Relaxed structures: R3m MoS2(0001) on P42/mnm SnO2(101)

6 cells of MoS2(0001) on 2 of SnO2(101), with [10-10] along [10-1]; the film is strained by +4.1% and −0.3% in the plane and −0.6% along its normal. The learned potential PET-MAD placed the film on the substrate, for up to three pairs of terminations. DFT then relaxed up to 6 Å on each side of the interface, with the rest of the substrate held and the rest of the film rigid, and the same atoms of each slab alone.

The strained slab of R3m MoS2(0001) alone (24 Mo and 48 S atoms), relaxed in r2SCAN+rVV10:
72
Lattice="0 5.7317 0 -9.5039 0 0 0 0 34.56" pbc="T T F"
S -8.462 2.71 6.543
S -5.294 2.71 6.543
S -2.126 2.71 6.543
S -6.878 5.575 6.543
S -3.71 5.575 6.543
S -0.542 5.576 6.543
Mo -6.878 1.743 8.077
Mo -3.709 1.743 8.077
Mo -0.541 1.743 8.077
Mo -8.461 4.609 8.077
Mo -5.293 4.609 8.077
Mo -2.126 4.609 8.077
S -8.461 2.709 9.611
S -5.294 2.709 9.611
S -2.126 2.709 9.611
S -6.878 5.575 9.611
S -3.71 5.575 9.611
S -0.541 5.575 9.611
S -8.462 0.832 12.662
S -5.294 0.832 12.662
S -2.126 0.832 12.662
S -6.878 3.698 12.662
S -3.71 3.698 12.662
S -0.542 3.698 12.662
Mo -8.462 2.732 14.201
Mo -5.294 2.732 14.201
Mo -2.126 2.732 14.201
Mo -6.878 5.597 14.201
Mo -3.71 5.597 14.201
Mo -0.542 5.597 14.201
S -8.462 0.83 15.741
S -5.294 0.83 15.741
S -2.126 0.83 15.741
S -6.878 3.696 15.741
S -3.71 3.696 15.741
S -0.542 3.696 15.741
S -6.878 1.788 18.829
S -3.71 1.788 18.829
S -0.542 1.788 18.829
S -8.462 4.654 18.829
S -5.294 4.654 18.829
S -2.126 4.654 18.829
Mo -8.462 0.821 20.369
Mo -5.294 0.821 20.369
Mo -2.126 0.821 20.369
Mo -6.878 3.687 20.369
Mo -3.71 3.687 20.369
Mo -0.542 3.687 20.369
S -6.878 1.786 21.909
S -3.71 1.786 21.909
S -0.542 1.786 21.909
S -8.462 4.651 21.909
S -5.294 4.651 21.909
S -2.126 4.651 21.909
S -8.465 2.784 24.938
S -5.297 2.784 24.938
S -2.129 2.784 24.938
S -6.881 5.65 24.938
S -3.713 5.65 24.938
S -0.545 5.65 24.938
Mo -6.882 1.816 26.476
Mo -3.714 1.816 26.476
Mo -0.546 1.816 26.476
Mo -8.466 4.682 26.476
Mo -5.298 4.682 26.476
Mo -2.13 4.682 26.476
S -8.465 2.782 28.015
S -5.297 2.782 28.015
S -2.129 2.782 28.015
S -6.881 5.648 28.015
S -3.713 5.648 28.015
S -0.545 5.648 28.015
